Computed properties of NaSr2AsCl2 (P-6m2)

NaSr2AsCl2 was derived from RbSr2AsI2 (P-6m2; itself a randomly generated crystal) by replacing Rb by K, then replacing I by Cl, then replacing K by Na.

How was it computed?
We optimised the atoms and lattice with plane-wave PBEsol in VASP, keeping the symmetry. We then ran the hybrid HSE06 (VASP) on the result. For comparison we relaxed it with the machine-learned potential MACE-MPA-0 and r2SCAN (VASP).

Computing times, on virtual CPUs of a shared server
Method | k-points | One run
PBEsol (VASP) | 10×10×3 | 72 s on 1 CPU
r2SCAN (VASP) | 10×10×3 | 4.1 min on 1 CPU
HSE06 (VASP) | 5×5×2 | 3.6 min on 4 CPUs
MACE-MPA-0 | n/a | under 1 s on 1 CPU
One run is the wall time to compute the 6-atom cell from scratch, at fixed geometry with those k-points, plus any analysis of its bands, orbitals and charges, which differs between methods.

A machine-learned potential finds that this structure, once disturbed, distorts and gains at least 37 meV per atom.

Where are the atoms?
The crystal is hexagonal (P-6m2). Its primitive cell in extended XYZ format, in Å:
6
Lattice="4.2433 0 0 -2.1216 3.6748 0 0 0 11.1129" pbc="T T T"
As 0 0 0
Na 0 2.45 5.556
Sr 0 2.45 9.371
Sr 0 2.45 1.742
Cl 2.122 1.225 3.812
Cl 2.122 1.225 7.301

What does the calculation predict?
Band gap (eV): PBEsol gives 0.15, HSE06 gives 0.76, r2SCAN gives 0.51
Formation energy (eV/atom): PBEsol gives −1.610, MACE-MPA-0 gives −1.683, r2SCAN gives −1.852
Volume per atom (Å³): PBEsol gives 28.88, MACE-MPA-0 gives 30.39, r2SCAN gives 29.72
Highest TO phonon at Γ (cm⁻¹): PBEsol gives 208, MACE-MPA-0 gives 203

The PBEsol gap is so narrow that the bands may be crossed or inverted.

What is known of its stability?
At 0 K, PBEsol finds it unstable against strain.